Relaxed structures: Ag(001) on TiO2(110) (rutile structure)

The metal film is strained to fit the substrate, and the learned potential PET-MAD placed it. DFT then relaxed the substrate's upper half and the film's two nearest planes, with the rest of the film rigid.

The substrate's slab alone (48 O and 24 Ti atoms), relaxed in r2SCAN+rVV10:
72
Lattice="-6.4818 5.9037 0 -6.4818 -5.9037 0 0 0 28.1204" pbc="T T F"
O -9.721 -2.942 5.5
O -3.239 -2.942 5.5
O -9.721 0.01 5.5
O -3.239 0.01 5.5
O -7.681 -4.42 6.554
O -5.279 -4.42 6.556
Ti -9.721 -1.46 6.58
O -7.681 -1.468 6.554
O -5.279 -1.468 6.556
Ti -3.239 -1.46 6.58
Ti -9.721 1.491 6.58
O -7.681 1.484 6.554
O -5.279 1.484 6.556
Ti -3.239 1.491 6.58
O -7.681 4.436 6.554
O -5.279 4.436 6.556
Ti -6.48 -5.902 6.844
Ti -6.48 -2.95 6.844
Ti -6.48 0.002 6.844
Ti -6.48 2.954 6.844
O -9.721 -2.95 8.021
O -3.239 -2.95 8.021
O -9.721 0.001 8.021
O -3.239 0.001 8.021
O -6.481 -5.902 8.69
O -6.481 -2.95 8.69
O -6.481 0.002 8.69
O -6.481 2.953 8.69
Ti -6.482 -4.428 9.963
Ti -3.241 -2.952 9.963
O -10.991 -1.476 9.963
O -8.454 -1.476 9.963
Ti -6.482 -1.476 9.963
O -4.509 -1.476 9.963
O -1.972 -1.476 9.963
Ti -9.723 0 9.963
Ti -3.241 0 9.963
O -10.991 1.476 9.963
O -8.454 1.476 9.963
Ti -6.482 1.476 9.963
O -4.509 1.476 9.963
O -1.972 1.476 9.963
Ti -3.241 2.952 9.963
Ti -6.482 4.428 9.963
O -6.482 -5.902 11.236
O -6.482 -2.95 11.236
O -6.482 0.001 11.236
O -6.482 2.953 11.236
O -9.722 -0.005 11.905
O -3.24 -0.005 11.905
O -9.722 2.947 11.905
O -3.24 2.947 11.905
Ti -6.481 -5.9 13.083
Ti -6.481 -2.948 13.083
Ti -6.481 0.004 13.083
Ti -6.481 2.956 13.083
Ti -9.722 -1.457 13.347
Ti -3.24 -1.457 13.347
Ti -9.722 1.494 13.347
Ti -3.24 1.494 13.347
O -7.682 -4.425 13.371
O -5.279 -4.425 13.37
O -7.682 -1.473 13.371
O -5.279 -1.473 13.37
O -7.682 1.479 13.371
O -5.279 1.479 13.37
O -7.682 4.431 13.371
O -5.279 4.431 13.37
O -9.722 -2.945 14.428
O -3.24 -2.945 14.428
O -9.722 0.007 14.428
O -3.24 0.007 14.428

The strained film alone (36 Ag atoms), relaxed in r2SCAN+rVV10:
36
Lattice="-6.4818 5.9037 0 -6.4818 -5.9037 0 0 0 28.1204" pbc="T T F"
Ag -6.987 -4.14 16.735
Ag -9.148 -2.172 16.735
Ag -4.827 -2.172 16.735
Ag -11.309 -0.204 16.735
Ag -6.987 -0.204 16.735
Ag -2.666 -0.204 16.735
Ag -9.148 1.764 16.735
Ag -4.827 1.764 16.735
Ag -6.987 3.732 16.735
Ag -4.826 -4.139 18.707
Ag -6.986 -2.171 18.707
Ag -2.665 -2.171 18.707
Ag -9.147 -0.203 18.707
Ag -4.826 -0.203 18.707
Ag -0.505 -0.203 18.707
Ag -6.986 1.765 18.707
Ag -2.665 1.765 18.707
Ag -4.826 3.733 18.707
Ag -6.983 -4.135 20.72
Ag -9.144 -2.167 20.72
Ag -4.823 -2.167 20.72
Ag -11.305 -0.2 20.72
Ag -6.983 -0.2 20.72
Ag -2.662 -0.2 20.72
Ag -9.144 1.768 20.72
Ag -4.823 1.768 20.72
Ag -6.983 3.736 20.72
Ag -4.823 -4.135 22.757
Ag -6.983 -2.167 22.757
Ag -2.662 -2.167 22.757
Ag -9.144 -0.2 22.757
Ag -4.823 -0.2 22.757
Ag -0.501 -0.2 22.757
Ag -6.983 1.768 22.757
Ag -2.662 1.768 22.757
Ag -4.823 3.736 22.757
